Relaxed crystal structures

Ba2GdMoO6 (I4/m), relaxed in r2SCAN:
{"group": "I4/m", "cell": {"a": 5.97, "c": 8.472}, "sites": [["Ba", "4d", 0, 0.5, 0.25], ["Gd", "2a", 0, 0, 0], ["Mo", "2b", 0, 0, 0.5], ["O", "4e", 0, 0, 0.2675], ["O", "8h", 0.2478, 0.2876, 0]]}

LiGd2MoO6 (P-1), relaxed in r2SCAN:
{"group": "P-1", "cell": {"a": 6.82, "b": 5.929, "c": 7.446, "alpha": 91.34, "beta": 105.33, "gamma": 115.68}, "sites": [["Li", "2i", 0.0011, 0.1992, 0.4359], ["Gd", "2i", 0.4069, 0.7056, 0.3655], ["Gd", "2i", 0.3724, 0.6799, 0.8203], ["Mo", "2i", -0.0014, 0.2154, -0.0033], ["O", "2i", 0.316, 0.4179, 0.0733], ["O", "2i", 0.3159, 0.901, 0.0785], ["O", "2i", 0.3137, 0.4186, 0.5737], ["O", "2i", 0.3147, 0.8905, 0.5847], ["O", "2i", 0.0035, 0.0142, 0.2014], ["O", "2i", 0.004, 0.5005, 0.1814]]}

LiGd2MoO6 (C2/m), relaxed in r2SCAN:
{"group": "C2/m", "cell": {"a": 12.263, "b": 5.867, "c": 7.403, "beta": 107.43}, "sites": [["Li", "2d", 0, 0.5, 0.5], ["Li", "2c", 0, 0, 0.5], ["Gd", "4i", 0.2079, 0.5, 0.3655], ["Gd", "4i", 0.1889, 0.5, 0.8255], ["Mo", "4g", 0, 0.2162, 0], ["O", "8j", 0.1587, 0.2598, 0.0778], ["O", "8j", 0.1517, 0.2674, 0.5754], ["O", "4i", 0.0003, 0, 0.2009], ["O", "4i", 0.0016, 0.5, 0.1853]]}

Gd2MoO6 (Ccce), relaxed in r2SCAN:
{"group": "Ccce", "origin": 2, "cell": {"a": 5.541, "b": 15.619, "c": 5.554}, "sites": [["Gd", "8f", 0, 0.5745, 0.25], ["Mo", "4a", 0, 0.25, 0.25], ["O", "8h", 0.25, 0, 0.0071], ["O", "16i", 0.1748, 0.1765, 0.4233]]}

LiGd2MoO6 (P-1), relaxed in r2SCAN:
{"group": "P-1", "cell": {"a": 5.427, "b": 5.666, "c": 8.341, "alpha": 93.64, "beta": 100.31, "gamma": 90.8}, "sites": [["Li", "2i", 0.2011, 0.1089, 0.0373], ["Gd", "2i", 0.2096, 0.4809, 0.3594], ["Gd", "2i", 0.2858, 0.004, 0.6404], ["Mo", "2i", 0.2851, 0.6196, 0.98], ["O", "2i", 0.0088, 0.253, 0.5131], ["O", "2i", 0.062, 0.3706, 0.8848], ["O", "2i", 0.09, 0.8392, 0.8453], ["O", "2i", 0.3954, 0.8404, 0.1444], ["O", "2i", 0.4476, 0.3638, 0.1455], ["O", "2i", 0.4966, 0.7497, 0.5016]]}
